Relaxed structures from a DFT study of the etch step (*Si)2(*SiCl)SiCl + Br2(g) → (*Si)2SiBrCl + *SiBrCl (Br2 breaking the Si-Si dimer bond) on Si(100)-(2×1), with one Cl on each dimer atom

They can include metastable forms, forms that only their symmetry keeps from distorting, and reference structures, such as a clean host or a free molecule. Many lattices were held, and may come from another functional. Learned potentials proposed many of the starting structures, and made any amorphous part.

A slab (2 Br, 8 Cl, 16 H and 56 Si atoms), relaxed in r2SCAN+rVV10 with the first 32 atoms held:
82
Lattice="10.8715 0 0 0 10.8715 0 0 0 27.5" pbc="T T F"
H 0.805 0.805 6.004
H 6.24 0.804 6
H 1.913 1.913 6.004
H 7.35 1.914 6
H 3.523 3.523 6.004
H 8.958 3.522 6
H 4.63 4.63 6.004
H 10.068 4.632 6
H 0.804 6.24 6
H 6.241 6.241 6.004
H 1.914 7.35 6
H 7.348 7.348 6.004
H 3.522 8.958 6
H 8.959 8.959 6.004
H 4.632 10.068 6
H 10.066 10.066 6.004
Si 0 0 6.927
Si 5.436 0 6.927
Si 2.718 2.718 6.927
Si 8.154 2.718 6.927
Si 0 5.436 6.927
Si 5.436 5.436 6.927
Si 2.718 8.154 6.927
Si 8.154 8.154 6.927
Si 4.077 1.359 8.286
Si 9.513 1.359 8.286
Si 1.359 4.077 8.286
Si 6.795 4.077 8.286
Si 4.077 6.795 8.286
Si 9.513 6.795 8.286
Si 1.359 9.513 8.286
Si 6.795 9.513 8.286
Si 8.132 0.023 9.64
Si 5.458 2.695 9.641
Si 10.849 2.74 9.641
Si 8.176 5.414 9.641
Si 2.696 5.457 9.64
Si 0.023 8.131 9.64
Si 5.414 8.176 9.641
Si 2.74 10.849 9.641
Si 1.359 1.36 10.917
Si 4.077 4.077 10.917
Si 6.796 6.796 10.917
Si 9.514 9.514 10.915
Si 6.796 1.36 11.075
Si 9.513 4.077 11.075
Si 1.36 6.794 11.074
Si 4.077 9.513 11.075
Si 0 0 12.236
Si 2.719 2.718 12.238
Si 5.437 5.436 12.237
Si 8.156 8.156 12.234
Si 5.438 0.001 12.47
Si 8.154 2.718 12.472
Si 0.001 5.437 12.47
Si 2.719 8.153 12.471
Si 9.579 1.293 13.718
Si 4.012 1.425 13.719
Si 1.425 4.011 13.719
Si 6.731 4.147 13.72
Si 4.146 6.729 13.719
Si 9.448 6.864 13.713
Si 6.864 9.447 13.715
Si 1.294 9.58 13.715
Si 2.214 0.503 14.929
Si 0.504 2.214 14.93
Si 4.933 3.224 14.929
Si 3.222 4.933 14.93
Si 7.657 5.942 14.93
Si 5.943 7.653 14.93
Si 10.371 8.658 14.928
Si 8.659 10.368 14.929
Cl 2.706 0.01 16.865
Cl 0.01 2.705 16.865
Cl 5.435 2.718 16.862
Cl 2.717 5.43 16.863
Cl 8.19 5.446 16.852
Cl 0.006 8.162 16.859
Cl 5.442 8.178 16.853
Cl 8.16 10.865 16.863
Br 5.453 5.394 19.415
Br 6.887 6.981 20.229

A slab (2 Br, 8 Cl, 16 H and 56 Si atoms), relaxed in r2SCAN+rVV10 with the first 32 atoms held:
82
Lattice="10.8715 0 0 0 10.8715 0 0 0 27.5" pbc="T T F"
H 0.805 0.805 6.004
H 6.24 0.804 6
H 1.913 1.913 6.004
H 7.35 1.914 6
H 3.523 3.523 6.004
H 8.958 3.522 6
H 4.63 4.63 6.004
H 10.068 4.632 6
H 0.804 6.24 6
H 6.241 6.241 6.004
H 1.914 7.35 6
H 7.348 7.348 6.004
H 3.522 8.958 6
H 8.959 8.959 6.004
H 4.632 10.068 6
H 10.066 10.066 6.004
Si 0 0 6.927
Si 5.436 0 6.927
Si 2.718 2.718 6.927
Si 8.154 2.718 6.927
Si 0 5.436 6.927
Si 5.436 5.436 6.927
Si 2.718 8.154 6.927
Si 8.154 8.154 6.927
Si 4.077 1.359 8.286
Si 9.513 1.359 8.286
Si 1.359 4.077 8.286
Si 6.795 4.077 8.286
Si 4.077 6.795 8.286
Si 9.513 6.795 8.286
Si 1.359 9.513 8.286
Si 6.795 9.513 8.286
Si 8.138 0.015 9.649
Si 5.466 2.688 9.636
Si 10.856 2.736 9.639
Si 8.172 5.42 9.638
Si 2.689 5.465 9.637
Si 5.418 8.169 9.638
Si 2.735 10.854 9.639
Si 0.014 8.139 9.65
Si 1.35 1.349 10.931
Si 4.077 4.075 10.89
Si 6.806 6.805 10.93
Si 9.511 9.514 10.952
Si 6.801 1.354 11.078
Si 9.515 4.08 11.053
Si 1.354 6.8 11.079
Si 4.073 9.508 11.054
Si 2.733 2.721 12.215
Si 5.436 5.42 12.209
Si 0 0.001 12.286
Si 8.153 8.155 12.287
Si 8.179 2.72 12.454
Si 10.851 5.443 12.463
Si 2.71 8.173 12.465
Si 5.433 10.847 12.452
Si 3.992 1.394 13.669
Si 1.394 3.969 13.665
Si 6.761 4.165 13.668
Si 4.189 6.757 13.659
Si 9.57 1.31 13.76
Si 9.456 6.862 13.773
Si 6.845 9.459 13.76
Si 1.291 9.569 13.773
Si 5.238 2.918 14.913
Si 2.818 5.339 14.898
Si 2.226 0.506 14.953
Si 0.511 2.217 14.967
Si 7.645 5.932 14.954
Si 5.936 7.646 14.961
Si 10.335 8.688 14.987
Si 8.646 10.383 14.967
Cl 1.67 6.522 16.066
Cl 6.28 1.879 16.332
Br 3.953 4.162 16.588
Cl 2.79 0.055 16.872
Cl 0.108 2.809 16.883
Cl 8.07 5.374 16.881
Cl 5.336 8.05 16.876
Cl 10.562 8.439 17.018
Cl 8.346 10.688 16.977
Br 2.879 5.102 18.936

A slab (2 Br, 8 Cl, 16 H and 56 Si atoms), relaxed in r2SCAN+rVV10 with the first 32 atoms held:
82
Lattice="10.8715 0 0 0 10.8715 0 0 0 27.5" pbc="T T F"
H 0.805 0.805 6.004
H 6.24 0.804 6
H 1.913 1.913 6.004
H 7.35 1.914 6
H 3.523 3.523 6.004
H 8.958 3.522 6
H 4.63 4.63 6.004
H 10.068 4.632 6
H 0.804 6.24 6
H 6.241 6.241 6.004
H 1.914 7.35 6
H 7.348 7.348 6.004
H 3.522 8.958 6
H 8.959 8.959 6.004
H 4.632 10.068 6
H 10.066 10.066 6.004
Si 0 0 6.927
Si 5.436 0 6.927
Si 2.718 2.718 6.927
Si 8.154 2.718 6.927
Si 0 5.436 6.927
Si 5.436 5.436 6.927
Si 2.718 8.154 6.927
Si 8.154 8.154 6.927
Si 4.077 1.359 8.286
Si 9.513 1.359 8.286
Si 1.359 4.077 8.286
Si 6.795 4.077 8.286
Si 4.077 6.795 8.286
Si 9.513 6.795 8.286
Si 1.359 9.513 8.286
Si 6.795 9.513 8.286
Si 8.125 0.03 9.642
Si 5.46 2.692 9.635
Si 10.859 2.734 9.639
Si 8.154 5.428 9.634
Si 2.704 5.462 9.644
Si 0.014 8.142 9.636
Si 2.744 10.85 9.634
Si 5.424 8.149 9.663
Si 1.38 1.361 10.924
Si 4.097 4.079 10.914
Si 9.502 9.518 10.916
Si 9.492 4.086 11.025
Si 6.789 6.759 10.988
Si 6.777 1.357 11.079
Si 1.361 6.814 11.059
Si 4.083 9.518 11.061
Si 2.747 2.739 12.237
Si 0.022 10.859 12.225
Si 5.467 5.32 12.335
Si 8.136 8.185 12.261
Si 8.159 2.734 12.435
Si 10.814 5.476 12.396
Si 5.4 0.012 12.483
Si 2.724 8.17 12.462
Si 9.572 1.302 13.645
Si 1.323 4.006 13.586
Si 4.179 6.732 13.684
Si 9.445 6.891 13.712
Si 1.293 9.581 13.744
Si 3.989 1.46 13.763
Si 6.835 9.475 13.76
Si 6.787 4.028 13.872
Si 2.148 0.549 14.938
Si 0.446 2.255 14.879
Si 2.721 5.339 14.862
Si 10.338 8.704 14.944
Si 8.681 10.414 14.899
Si 7.699 5.954 14.965
Si 5.949 7.628 14.951
Si 5.548 2.472 15.288
Cl 5.596 0.424 15.966
Cl 1.671 6.484 16.176
Br 3.69 3.945 16.41
Cl 10.83 2.923 16.764
Cl 2.441 0.115 16.931
Cl 8.567 0.129 16.865
Cl 8.412 5.876 16.893
Cl 5.38 8.007 16.895
Cl 10.594 8.541 16.986
Br 6.682 3.082 17.203

A slab (2 Br, 8 Cl, 16 H and 56 Si atoms), relaxed in r2SCAN+rVV10 with the first 32 atoms held:
82
Lattice="10.8715 0 0 0 10.8715 0 0 0 27.5" pbc="T T F"
H 0.805 0.805 6.004
H 6.24 0.804 6
H 1.913 1.913 6.004
H 7.35 1.914 6
H 3.523 3.523 6.004
H 8.958 3.522 6
H 4.63 4.63 6.004
H 10.068 4.632 6
H 0.804 6.24 6
H 6.241 6.241 6.004
H 1.914 7.35 6
H 7.348 7.348 6.004
H 3.522 8.958 6
H 8.959 8.959 6.004
H 4.632 10.068 6
H 10.066 10.066 6.004
Si 0 0 6.927
Si 5.436 0 6.927
Si 2.718 2.718 6.927
Si 8.154 2.718 6.927
Si 0 5.436 6.927
Si 5.436 5.436 6.927
Si 2.718 8.154 6.927
Si 8.154 8.154 6.927
Si 4.077 1.359 8.286
Si 9.513 1.359 8.286
Si 1.359 4.077 8.286
Si 6.795 4.077 8.286
Si 4.077 6.795 8.286
Si 9.513 6.795 8.286
Si 1.359 9.513 8.286
Si 6.795 9.513 8.286
Si 8.131 0.022 9.64
Si 5.459 2.695 9.642
Si 10.849 2.741 9.641
Si 8.176 5.414 9.64
Si 2.697 5.457 9.64
Si 0.022 8.131 9.641
Si 5.414 8.176 9.64
Si 2.74 10.85 9.64
Si 1.36 1.36 10.917
Si 4.077 4.076 10.918
Si 6.797 6.795 10.916
Si 9.51 9.512 10.916
Si 6.797 1.359 11.076
Si 9.512 4.077 11.075
Si 1.359 6.792 11.073
Si 4.079 9.515 11.072
Si 10.87 0 12.232
Si 2.719 2.717 12.239
Si 5.439 5.434 12.235
Si 8.154 8.153 12.239
Si 5.438 0.001 12.471
Si 8.155 2.718 12.473
Si 0 5.434 12.472
Si 2.72 8.153 12.462
Si 9.583 1.292 13.719
Si 4.016 1.429 13.72
Si 1.427 4.01 13.722
Si 6.727 4.142 13.721
Si 4.147 6.731 13.709
Si 9.448 6.86 13.718
Si 6.862 9.446 13.721
Si 1.291 9.575 13.705
Si 2.227 0.485 14.922
Si 0.517 2.202 14.93
Si 4.93 3.227 14.941
Si 3.222 4.943 14.925
Si 7.652 5.937 14.929
Si 5.941 7.647 14.931
Si 10.371 8.657 14.928
Si 8.66 10.368 14.93
Cl 2.706 5.482 16.839
Cl 2.747 10.797 16.827
Cl 8.165 -0.001 16.862
Cl 5.422 2.739 16.876
Cl 10.856 2.692 16.869
Cl 8.155 5.438 16.86
Cl 5.449 8.13 16.867
Cl -0.001 8.17 16.861
Br 2.23 2.664 19.202
Br 3.987 2.67 20.679

A slab (2 Br, 8 Cl, 16 H and 56 Si atoms), relaxed in r2SCAN+rVV10 with the first 32 atoms held:
82
Lattice="10.8715 0 0 0 10.8715 0 0 0 27.5" pbc="T T F"
H 0.805 0.805 6.004
H 6.24 0.804 6
H 1.913 1.913 6.004
H 7.35 1.914 6
H 3.523 3.523 6.004
H 8.958 3.522 6
H 4.63 4.63 6.004
H 10.068 4.632 6
H 0.804 6.24 6
H 6.241 6.241 6.004
H 1.914 7.35 6
H 7.348 7.348 6.004
H 3.522 8.958 6
H 8.959 8.959 6.004
H 4.632 10.068 6
H 10.066 10.066 6.004
Si 0 0 6.927
Si 5.436 0 6.927
Si 2.718 2.718 6.927
Si 8.154 2.718 6.927
Si 0 5.436 6.927
Si 5.436 5.436 6.927
Si 2.718 8.154 6.927
Si 8.154 8.154 6.927
Si 4.077 1.359 8.286
Si 9.513 1.359 8.286
Si 1.359 4.077 8.286
Si 6.795 4.077 8.286
Si 4.077 6.795 8.286
Si 9.513 6.795 8.286
Si 1.359 9.513 8.286
Si 6.795 9.513 8.286
Si 8.131 0.022 9.641
Si 5.457 2.696 9.64
Si 10.849 2.74 9.64
Si 8.176 5.413 9.641
Si 2.696 5.457 9.642
Si 0.023 8.131 9.64
Si 5.414 8.175 9.64
Si 2.74 10.849 9.641
Si 1.359 1.36 10.916
Si 4.077 4.077 10.919
Si 6.795 6.794 10.918
Si 9.514 9.512 10.916
Si 6.794 1.36 11.074
Si 9.514 4.076 11.075
Si 1.358 6.794 11.075
Si 4.077 9.51 11.074
Si 0.001 -0.001 12.236
Si 2.715 2.719 12.237
Si 5.436 5.436 12.24
Si 8.155 8.153 12.236
Si 5.435 -0.001 12.467
Si 8.154 2.719 12.471
Si 0.001 5.434 12.474
Si 2.718 8.151 12.471
Si 9.58 1.293 13.716
Si 4.006 1.421 13.711
Si 1.429 4.012 13.724
Si 6.727 4.141 13.722
Si 4.142 6.725 13.722
Si 9.445 6.861 13.72
Si 6.865 9.449 13.713
Si 1.293 9.578 13.716
Si 2.212 0.502 14.93
Si 0.503 2.214 14.929
Si 4.933 3.208 14.927
Si 3.228 4.927 14.942
Si 7.64 5.946 14.929
Si 5.934 7.662 14.927
Si 10.369 8.657 14.93
Si 8.66 10.368 14.93
Cl 5.44 2.66 16.84
Cl 5.437 8.195 16.848
Cl 2.696 0.008 16.865
Cl 0.005 2.71 16.862
Cl 2.747 5.422 16.877
Cl 8.165 5.455 16.871
Cl 10.867 8.159 16.862
Cl 8.172 10.861 16.865
Br 5.944 5.416 19.26
Br 4.276 5.104 20.805

A slab (2 Br, 8 Cl, 16 H and 56 Si atoms), relaxed in r2SCAN+rVV10 with the first 32 atoms held:
82
Lattice="10.8715 0 0 0 10.8715 0 0 0 27.5" pbc="T T F"
H 0.805 0.805 6.004
H 6.24 0.804 6
H 1.913 1.913 6.004
H 7.35 1.914 6
H 3.523 3.523 6.004
H 8.958 3.522 6
H 4.63 4.63 6.004
H 10.068 4.632 6
H 0.804 6.24 6
H 6.241 6.241 6.004
H 1.914 7.35 6
H 7.348 7.348 6.004
H 3.522 8.958 6
H 8.959 8.959 6.004
H 4.632 10.068 6
H 10.066 10.066 6.004
Si 0 0 6.927
Si 5.436 0 6.927
Si 2.718 2.718 6.927
Si 8.154 2.718 6.927
Si 0 5.436 6.927
Si 5.436 5.436 6.927
Si 2.718 8.154 6.927
Si 8.154 8.154 6.927
Si 4.077 1.359 8.286
Si 9.513 1.359 8.286
Si 1.359 4.077 8.286
Si 6.795 4.077 8.286
Si 4.077 6.795 8.286
Si 9.513 6.795 8.286
Si 1.359 9.513 8.286
Si 6.795 9.513 8.286
Si 8.139 0.012 9.636
Si -0.001 2.725 9.634
Si 5.45 2.692 9.643
Si 8.167 5.419 9.638
Si 2.693 5.462 9.635
Si 0.028 8.123 9.642
Si 5.41 8.176 9.634
Si 2.729 0.004 9.663
Si 4.057 4.075 10.914
Si 6.775 6.793 10.922
Si 9.522 9.506 10.916
Si 1.365 1.393 10.987
Si 9.532 4.067 11.025
Si 6.792 1.341 11.059
Si 1.377 6.798 11.079
Si 4.07 9.508 11.061
Si 5.407 5.416 12.235
Si 8.132 8.164 12.225
Si 2.686 2.831 12.332
Si 0.016 10.84 12.261
Si 8.21 2.677 12.399
Si 10.866 5.419 12.435
Si 2.754 8.144 12.482
Si 5.43 10.856 12.461
Si 6.832 4.151 13.587
Si 9.454 6.852 13.647
Si 9.58 1.262 13.713
Si 3.976 1.421 13.685
Si 6.86 9.444 13.742
Si 4.163 6.694 13.76
Si 1.318 9.551 13.76
Si 1.366 4.123 13.869
Si 5.432 2.819 14.862
Si 7.708 5.902 14.881
Si 6.003 7.606 14.937
Si 10.344 8.614 14.902
Si 8.683 10.321 14.944
Si 2.204 0.525 14.951
Si 0.453 2.199 14.966
Si 2.607 5.678 15.283
Cl 2.558 7.725 15.964
Cl 6.479 1.694 16.193
Br 4.445 4.218 16.401
Cl 8.189 5.238 16.769
Cl 2.774 0.147 16.894
Cl 10.607 2.274 16.893
Cl 5.707 8.038 16.93
Cl 10.462 8.037 16.87
Cl 8.414 10.478 16.984
Br 1.446 5.075 17.187

A slab (2 Br, 8 Cl, 16 H and 56 Si atoms), relaxed in r2SCAN+rVV10 with the first 32 atoms held:
82
Lattice="10.8715 0 0 0 10.8715 0 0 0 27.5" pbc="T T F"
H 0.805 0.805 6.004
H 6.24 0.804 6
H 1.913 1.913 6.004
H 7.35 1.914 6
H 3.523 3.523 6.004
H 8.958 3.522 6
H 4.63 4.63 6.004
H 10.068 4.632 6
H 0.804 6.24 6
H 6.241 6.241 6.004
H 1.914 7.35 6
H 7.348 7.348 6.004
H 3.522 8.958 6
H 8.959 8.959 6.004
H 4.632 10.068 6
H 10.066 10.066 6.004
Si 0 0 6.927
Si 5.436 0 6.927
Si 2.718 2.718 6.927
Si 8.154 2.718 6.927
Si 0 5.436 6.927
Si 5.436 5.436 6.927
Si 2.718 8.154 6.927
Si 8.154 8.154 6.927
Si 4.077 1.359 8.286
Si 9.513 1.359 8.286
Si 1.359 4.077 8.286
Si 6.795 4.077 8.286
Si 4.077 6.795 8.286
Si 9.513 6.795 8.286
Si 1.359 9.513 8.286
Si 6.795 9.513 8.286
Si 8.124 0.027 9.642
Si 5.462 2.693 9.634
Si 8.175 5.411 9.634
Si 2.692 5.45 9.642
Si 0.012 8.14 9.635
Si 5.42 8.167 9.64
Si 2.727 10.869 9.634
Si 0.004 2.729 9.662
Si 4.075 4.058 10.912
Si 6.794 6.776 10.924
Si 9.506 9.522 10.916
Si 1.392 1.364 10.985
Si 4.069 9.531 11.028
Si 6.798 1.376 11.08
Si 9.508 4.07 11.06
Si 1.341 6.793 11.058
Si 5.419 5.405 12.234
Si 8.164 8.134 12.228
Si 10.841 0.016 12.26
Si 2.828 2.687 12.327
Si 2.68 8.207 12.4
Si 5.42 10.866 12.439
Si 8.146 2.751 12.481
Si 10.855 5.431 12.458
Si 4.154 6.826 13.589
Si 1.419 3.976 13.681
Si 9.445 6.86 13.742
Si 6.854 9.456 13.654
Si 1.264 9.579 13.711
Si 9.552 1.317 13.761
Si 6.699 4.161 13.758
Si 4.119 1.37 13.864
Si 0.525 2.206 14.949
Si 2.822 5.422 14.861
Si 7.607 6.003 14.937
Si 5.903 7.707 14.882
Si 10.326 8.681 14.943
Si 8.62 10.345 14.906
Si 2.198 0.456 14.963
Si 5.682 2.602 15.274
Cl 7.73 2.574 15.972
Cl 1.707 6.464 16.204
Br 4.215 4.408 16.396
Cl 5.236 8.187 16.77
Cl 0.152 2.777 16.893
Cl 8.039 5.718 16.931
Cl 8.061 10.467 16.878
Cl 2.265 10.612 16.891
Cl 10.494 8.41 16.981
Br 5.09 1.4 17.158

A slab (2 Br, 8 Cl, 16 H and 56 Si atoms), relaxed in r2SCAN+rVV10 with the first 32 atoms held:
82
Lattice="10.8715 0 0 0 10.8715 0 0 0 27.5" pbc="T T F"
H 0.805 0.805 6.004
H 6.24 0.804 6
H 1.913 1.913 6.004
H 7.35 1.914 6
H 3.523 3.523 6.004
H 8.958 3.522 6
H 4.63 4.63 6.004
H 10.068 4.632 6
H 0.804 6.24 6
H 6.241 6.241 6.004
H 7.348 7.348 6.004
H 1.914 7.35 6
H 3.522 8.958 6
H 8.959 8.959 6.004
H 4.632 10.068 6
H 10.066 10.066 6.004
Si 0 0 6.927
Si 5.436 0 6.927
Si 2.718 2.718 6.927
Si 8.154 2.718 6.927
Si 0 5.436 6.927
Si 5.436 5.436 6.927
Si 2.718 8.154 6.927
Si 8.154 8.154 6.927
Si 4.077 1.359 8.286
Si 9.513 1.359 8.286
Si 1.359 4.077 8.286
Si 6.795 4.077 8.286
Si 4.077 6.795 8.286
Si 9.513 6.795 8.286
Si 1.359 9.513 8.286
Si 6.795 9.513 8.286
Si 8.126 0.03 9.642
Si 5.461 2.691 9.635
Si 10.859 2.734 9.64
Si 8.156 5.427 9.635
Si 2.703 5.462 9.643
Si 0.014 8.142 9.636
Si 2.743 10.85 9.635
Si 5.425 8.149 9.662
Si 1.378 1.36 10.925
Si 4.096 4.079 10.914
Si 9.502 9.519 10.917
Si 9.493 4.084 11.028
Si 6.79 6.76 10.986
Si 6.777 1.357 11.081
Si 1.361 6.813 11.058
Si 4.084 9.516 11.06
Si 2.749 2.736 12.236
Si 0.018 10.861 12.227
Si 5.467 5.324 12.331
Si 8.138 8.184 12.262
Si 8.158 2.735 12.44
Si 10.817 5.474 12.399
Si 5.401 0.008 12.481
Si 2.722 8.169 12.46
Si 1.326 4.002 13.589
Si 9.57 1.301 13.653
Si 4.178 6.734 13.685
Si 9.447 6.89 13.713
Si 1.293 9.582 13.742
Si 3.994 1.458 13.76
Si 6.836 9.474 13.761
Si 6.785 4.035 13.87
Si 2.152 0.548 14.937
Si 0.448 2.252 14.882
Si 2.728 5.332 14.864
Si 10.344 8.702 14.944
Si 8.68 10.408 14.905
Si 7.699 5.958 14.966
Si 5.948 7.63 14.952
Si 5.548 2.477 15.283
Cl 5.582 0.433 15.978
Cl 1.684 6.454 16.202
Br 3.726 3.934 16.405
Cl 10.838 2.915 16.77
Cl 2.435 0.113 16.931
Cl 8.556 0.102 16.876
Cl 8.417 5.894 16.893
Cl 5.378 8.008 16.896
Cl 10.616 8.542 16.984
Br 6.737 3.079 17.173
